Relaxed crystal structures

Zn2Ti3O8 (P21/c), relaxed in r2SCAN:
{"group": "P2_1/c", "cell": {"a": 9.847, "b": 5.009, "c": 5.421, "beta": 96.92}, "sites": [["Ti", "2a", 0, 0, 0], ["Zn", "4e", 0.2064, 0.0093, 0.6382], ["Ti", "4e", 0.3794, -0.0074, 0.1597], ["O", "4e", 0.0452, 0.3037, 0.2127], ["O", "4e", 0.1971, 0.8684, 0.0441], ["O", "4e", 0.3215, 0.3082, 0.912], ["O", "4e", 0.4393, 0.8268, 0.8302]]}

Zn2Ti3O8 (P-1), relaxed in r2SCAN:
{"group": "P-1", "cell": {"a": 9.835, "b": 5.006, "c": 5.457, "alpha": 89.34, "beta": 96.22, "gamma": 89.98}, "sites": [["Ti", "1a", 0, 0, 0], ["Ti", "1g", 0, 0.5, 0.5], ["Zn", "2i", 0.2197, -0.0027, 0.6594], ["Ti", "2i", 0.2307, 0.499, 0.1988], ["Ti", "2i", 0.391, 0.0068, 0.1637], ["Zn", "2i", 0.3934, 0.4981, 0.6819], ["O", "2i", 0.0607, 0.3196, 0.2058], ["O", "2i", 0.0493, 0.1815, 0.7113], ["O", "2i", 0.1894, 0.8362, 0.0485], ["O", "2i", 0.1868, 0.6312, 0.5327], ["O", "2i", 0.3085, 0.3118, 0.9541], ["O", "2i", 0.3203, 0.1911, 0.4171], ["O", "2i", 0.4316, 0.8636, 0.8255], ["O", "2i", 0.4171, 0.6674, 0.3101]]}

Zn2Ge3O8 (C2/c), relaxed in r2SCAN:
{"group": "C2/c", "cell": {"a": 9.906, "b": 5.886, "c": 11.835, "beta": 126.46}, "sites": [["Ge", "4a", 0, 0, 0], ["Ge", "4c", 0.25, 0.25, 0], ["Ge", "4e", 0, 0.041, 0.25], ["Zn", "8f", 0.361, -0.0025, 0.3045], ["O", "8f", 0.2335, 0.0128, 0.101], ["O", "8f", 0.2172, 0.0418, 0.8656], ["O", "8f", -0.0159, 0.7911, 0.8671], ["O", "8f", 0.0109, 0.2406, 0.895]]}

Zn2SnGe2O8 (C2/c), relaxed in r2SCAN:
{"group": "C2/c", "cell": {"a": 10.273, "b": 5.874, "c": 11.988, "beta": 126.8}, "sites": [["Ge", "4a", 0, 0, 0], ["Ge", "4c", 0.25, 0.25, 0], ["Sn", "4e", 0, 0.0367, 0.25], ["Zn", "8f", 0.3607, 0.0043, 0.3084], ["O", "8f", 0.23, 0.0185, 0.104], ["O", "8f", 0.2385, 0.03, 0.8833], ["O", "8f", -0.0126, 0.7757, 0.8807], ["O", "8f", 0.0111, 0.2282, 0.8853]]}

Zn2Ge3O8 (P-3), relaxed in r2SCAN:
{"group": "P-3", "cell": {"a": 4.927, "c": 17.979}, "sites": [["Ge", "1a", 0, 0, 0], ["Ge", "2d", "1/3", "2/3", 0.1183], ["Ge", "2d", "1/3", "2/3", 0.8916], ["Ge", "2c", 0, 0, 0.3785], ["Ge", "2d", "1/3", "2/3", 0.3629], ["Zn", "2c", 0, 0, 0.2134], ["Zn", "2d", "1/3", "2/3", 0.7304], ["Zn", "2d", "1/3", "2/3", 0.5253], ["O", "6g", 0.3253, -0.0056, 0.0592], ["O", "6g", 0.6273, 0.0105, 0.1727], ["O", "6g", 0.2892, 0.9711, 0.3117], ["O", "6g", 0.6518, 0.9576, 0.4298]]}

Zn2Ti3O8 (Pc), relaxed in r2SCAN:
{"group": "Pc", "cell": {"a": 9.9, "b": 4.995, "c": 5.428, "beta": 96.13}, "sites": [["Ti", "2a", 0.988, 0.7519, 0.965], ["Zn", "2a", 0.1579, 0.7545, 0.4685], ["Zn", "2a", 0.7778, 0.7448, 0.3234], ["Ti", "2a", 0.3683, 0.7556, 0.1223], ["Ti", "2a", 0.6093, 0.7506, 0.8235], ["O", "2a", 0.0543, 0.0542, 0.2104], ["O", "2a", 0.96, 0.4279, 0.8015], ["O", "2a", 0.194, 0.618, 0.0721], ["O", "2a", 0.81, 0.8816, 0.9431], ["O", "2a", 0.329, 0.0609, 0.9117], ["O", "2a", 0.6836, 0.4431, 0.0809], ["O", "2a", 0.4432, 0.5776, 0.8265], ["O", "2a", 0.5692, 0.9231, 0.1583]]}

Zn2Ge3O8 (Cmc21), relaxed in r2SCAN:
{"group": "Cmc2_1", "cell": {"a": 5.792, "b": 10.113, "c": 8.989}, "sites": [["Zn", "4a", 0, 0.3245, 0.95], ["Ge", "4a", 0, 0.3448, 0.5575], ["Zn", "4a", 0, 0.1643, 0.2701], ["Ge", "8b", 0.2474, 0.9185, 0.2732], ["O", "4a", 0, 0.9888, 0.3723], ["O", "4a", 0, 0.3431, 0.1684], ["O", "4a", 0, 0.4858, 0.4025], ["O", "8b", 0.7218, 0.7762, 0.4138], ["O", "4a", 0, 0.1798, 0.6686], ["O", "8b", 0.2665, 0.9253, 0.6638]]}

Zn2Ge3O8 (Cc), relaxed in r2SCAN:
{"group": "Cc", "cell": {"a": 5.835, "b": 10.048, "c": 8.989, "beta": 87.91}, "sites": [["Zn", "4a", 0, 0.3374, 0.95], ["Ge", "4a", -0.0162, 0.3279, 0.5571], ["Zn", "4a", 0.2416, 0.9173, 0.2709], ["Ge", "4a", 0.7486, 0.9165, 0.2742], ["Ge", "4a", -0.0072, 0.1633, 0.2724], ["O", "4a", 0.9722, 0.0048, 0.3732], ["O", "4a", 0.5171, 0.8279, 0.1691], ["O", "4a", 0.7152, 0.7561, 0.4083], ["O", "4a", 0.2899, 0.7511, 0.4086], ["O", "4a", 0.0118, 0.4727, 0.4148], ["O", "4a", 0.7293, 0.0895, 0.1708], ["O", "4a", 0.9816, 0.8268, 0.1669], ["O", "4a", 0.2431, 0.0938, 0.1616]]}

Zn2Ge3O8 (Pmn21), relaxed in r2SCAN:
{"group": "Pmn2_1", "cell": {"a": 5.772, "b": 5.011, "c": 8.968}, "sites": [["Zn", "2a", 0, 0.8336, 0.95], ["Zn", "2a", 0, 0.1728, 0.2668], ["Ge", "2a", 0, 0.8067, 0.5555], ["Ge", "4b", 0.2582, 0.6667, 0.2753], ["O", "2a", 0, 0.8106, 0.167], ["O", "2a", 0, 0.1354, 0.6732], ["O", "4b", 0.2629, 0.3577, 0.1592], ["O", "2a", 0, 0.5233, 0.3922], ["O", "2a", 0, 0.4655, 0.8869], ["O", "4b", 0.2207, 0.9545, 0.4147]]}

Zn2Ti3O8 (Pmn21), relaxed in r2SCAN:
{"group": "Pmn2_1", "cell": {"a": 5.92, "b": 5.087, "c": 9.252}, "sites": [["Zn", "2a", 0, 0.8343, 0.95], ["Zn", "2a", 0, 0.1769, 0.2674], ["Ti", "2a", 0, 0.8067, 0.5554], ["Ti", "4b", 0.2583, 0.6758, 0.2723], ["O", "2a", 0, 0.8171, 0.1587], ["O", "2a", 0, 0.1417, 0.6662], ["O", "4b", 0.2653, 0.347, 0.1583], ["O", "2a", 0, 0.5352, 0.3897], ["O", "2a", 0, 0.4713, 0.8797], ["O", "4b", 0.2243, 0.9702, 0.4046]]}

Zn2Ti3O8 (Cmc21), relaxed in r2SCAN:
{"group": "Cmc2_1", "cell": {"a": 5.936, "b": 10.264, "c": 9.246}, "sites": [["Zn", "4a", 0, 0.3291, 0.95], ["Ti", "4a", 0, 0.3399, 0.5601], ["Zn", "4a", 0, 0.1672, 0.2659], ["Ti", "8b", 0.2439, 0.9164, 0.274], ["O", "4a", 0, 0.9924, 0.3714], ["O", "4a", 0, 0.3422, 0.1607], ["O", "4a", 0, 0.4825, 0.4004], ["O", "8b", 0.7264, 0.7694, 0.4062], ["O", "4a", 0, 0.1736, 0.6657], ["O", "8b", 0.272, 0.9205, 0.6638]]}

Zn4Ti3Ge3O16 (P1), relaxed in r2SCAN:
{"group": "P1", "cell": {"a": 5.86, "b": 5.879, "c": 9.206, "alpha": 90.22, "beta": 89.86, "gamma": 120.39}, "sites": [["Zn", "1a", 0.673, 0.327, 0.95], ["Zn", "1a", 0.3249, 0.6671, 0.4531], ["Zn", "1a", 0.8252, 0.1556, 0.2674], ["Zn", "1a", 0.1658, 0.8358, 0.7715], ["Ti", "1a", 0.6604, 0.3393, 0.5635], ["Ti", "1a", 0.3356, 0.6555, 0.0621], ["Ti", "1a", 0.3127, 0.1515, 0.2805], ["Ge", "1a", 0.8257, 0.6545, 0.2703], ["Ge", "1a", 0.6705, 0.8351, 0.7746], ["Ge", "1a", 0.1644, 0.3295, 0.7739], ["O", "1a", -0.0105, 0.9726, 0.3717], ["O", "1a", 0.9921, 0.0096, 0.8697], ["O", "1a", 0.6623, 0.3402, 0.1633], ["O", "1a", 0.342, 0.6574, 0.6674], ["O", "1a", 0.5143, 0.4824, 0.3974], ["O", "1a", 0.485, 0.5139, 0.8948], ["O", "1a", 0.9517, 0.4962, 0.4023], ["O", "1a", 0.4973, 0.0393, 0.41], ["O", "1a", 0.0461, 0.497, 0.9026], ["O", "1a", 0.5031, 0.9544, 0.9032], ["O", "1a", 0.8296, 0.1727, 0.6653], ["O", "1a", 0.1639, 0.8143, 0.1642], ["O", "1a", 0.3388, 0.1971, 0.6598], ["O", "1a", 0.8034, 0.6592, 0.6617], ["O", "1a", 0.6588, 0.7985, 0.161], ["O", "1a", 0.192, 0.343, 0.1607]]}

Zn2Ta3O5N3 (Cmc21), relaxed in PBEsol:
{"group": "Cmc2_1", "cell": {"a": 6.137, "b": 10.509, "c": 9.515}, "sites": [["Zn", "4a", 0, 0.3279, 0.95], ["Ta", "4a", 0, 0.3368, 0.5561], ["Zn", "4a", 0, 0.1717, 0.2839], ["Ta", "8b", 0.2519, 0.9148, 0.2872], ["O", "4a", 0, 0.9965, 0.3755], ["O", "4a", 0, 0.3503, 0.1632], ["N", "4a", 0, 0.4854, 0.4072], ["N", "8b", 0.7316, 0.7689, 0.4134], ["O", "4a", 0, 0.1677, 0.6679], ["O", "8b", 0.2709, 0.9142, 0.6727]]}

Zn2TiGe2O8 (Cmc21), relaxed in r2SCAN:
{"group": "Cmc2_1", "cell": {"a": 5.783, "b": 10.182, "c": 9.191}, "sites": [["Zn", "4a", 0, 0.3283, 0.95], ["Ti", "4a", 0, 0.3408, 0.5619], ["Zn", "4a", 0, 0.1643, 0.2703], ["Ge", "8b", 0.247, 0.9166, 0.2727], ["O", "4a", 0, 0.9909, 0.3689], ["O", "4a", 0, 0.341, 0.1656], ["O", "4a", 0, 0.4851, 0.3934], ["O", "8b", 0.7291, 0.7739, 0.4024], ["O", "4a", 0, 0.1725, 0.663], ["O", "8b", 0.2676, 0.93, 0.6584]]}

Zn4Ti3Ge3O16 (R32), relaxed in r2SCAN:
{"group": "R32", "cell": {"a": 11.764, "c": 14.315}, "sites": [["Zn", "6c", 0, 0, 0.3753], ["Zn", "18f", 0.8313, 0.1738, 0.0394], ["Ti", "18f", 0.0973, 0.17, 0.1591], ["Ge", "9d", 0.501, 0, 0], ["Ge", "9e", 0.2441, 0, 0.5], ["O", "6c", 0, 0, 0.2345], ["O", "18f", 0.2449, 0.9794, 0.2463], ["O", "18f", 0.2223, 0.4832, 0.2535], ["O", "18f", 0.675, 0.8219, 0.0942], ["O", "18f", 0.0191, 0.7756, 0.2589], ["O", "18f", 0.0841, 0.9153, 0.9009]]}

Zn4Ti3Ge3O16 (P-1), relaxed in r2SCAN:
{"group": "P-1", "cell": {"a": 5.804, "b": 5.883, "c": 11.833, "alpha": 120.73, "beta": 120.69, "gamma": 60.45}, "sites": [["Ti", "1a", 0, 0, 0], ["Ge", "1b", 0, 0, 0.5], ["Ge", "1c", 0, 0.5, 0], ["Ge", "1f", 0.5, 0, 0.5], ["Ti", "2i", 0.9577, 0.0384, 0.2489], ["Zn", "2i", 0.3591, 0.3709, 0.311], ["Zn", "2i", 0.3653, 0.358, 0.8051], ["O", "2i", 0.2149, 0.2571, 0.1064], ["O", "2i", 0.2435, 0.2143, 0.6014], ["O", "2i", 0.1975, 0.2654, 0.876], ["O", "2i", 0.2639, 0.1883, 0.3726], ["O", "2i", 0.2083, 0.7664, 0.8674], ["O", "2i", 0.7704, 0.1978, 0.3712], ["O", "2i", 0.7802, 0.2443, 0.8844], ["O", "2i", 0.2437, 0.7807, 0.3887]]}
